Relaxed structures: Im-3m Na(111) on Pm-3m LaPd3(111)

1 cell of Na(111) on 1 of LaPd3(111), with [1-10] along [10-1]; the film is strained by +0.0% and +0.0% in the plane and +0.3% along its normal. The learned potential PET-MAD placed the film on the substrate, for up to three pairs of terminations. DFT then relaxed up to 6 Å on each side of the interface, with the rest of the substrate held and the rest of the film rigid, and the same atoms of each slab alone.

The interface (La5Na10Pd15), relaxed in r2SCAN+rVV10:
30
Lattice="5.9167 0 0 -2.9584 5.124 0 0 0 35.84" pbc="T T F"
La -0.003 3.428 6.827
Pd 1.499 0.871 7.057
Pd 4.416 0.872 7.06
Pd 2.961 3.404 7.061
La 0.001 0.003 9.384
Pd -1.444 2.587 9.368
Pd 1.448 2.583 9.366
Pd 0 5.091 9.369
Pd 0 1.708 11.787
La 2.958 1.708 11.787
Pd -1.479 4.27 11.787
Pd 1.479 4.27 11.787
Pd 1.46 0.843 14.184
Pd 4.456 0.845 14.186
La 0.002 3.417 14.196
Pd 2.959 3.44 14.184
Pd 2.956 0.069 16.551
Pd 1.54 2.529 16.55
Pd 4.382 2.534 16.551
La -0.002 0.003 16.654
Na 0.009 3.421 18.845
Na 2.967 1.72 19.047
Na 0.046 0.033 20.793
Na 0.069 3.468 22.253
Na 3.038 1.755 23.082
Na 0.073 0.054 24.486
Na 0.073 3.47 25.736
Na 3.034 1.764 27.036
Na 0.076 0.059 28.023
Na 0.084 3.472 29.212

The strained slab of Im-3m Na(111) alone (Na10), relaxed in r2SCAN+rVV10:
10
Lattice="5.9167 0 0 -2.9584 5.124 0 0 0 24" pbc="T T F"
Na 0.084 3.473 6.718
Na 3.051 1.767 8.024
Na 0.091 0.052 8.89
Na 0.089 3.461 10.218
Na 3.048 1.757 11.543
Na 0.094 0.049 12.555
Na 0.094 3.465 13.806
Na 3.054 1.758 15.106
Na 0.096 0.053 16.093
Na 0.104 3.467 17.282
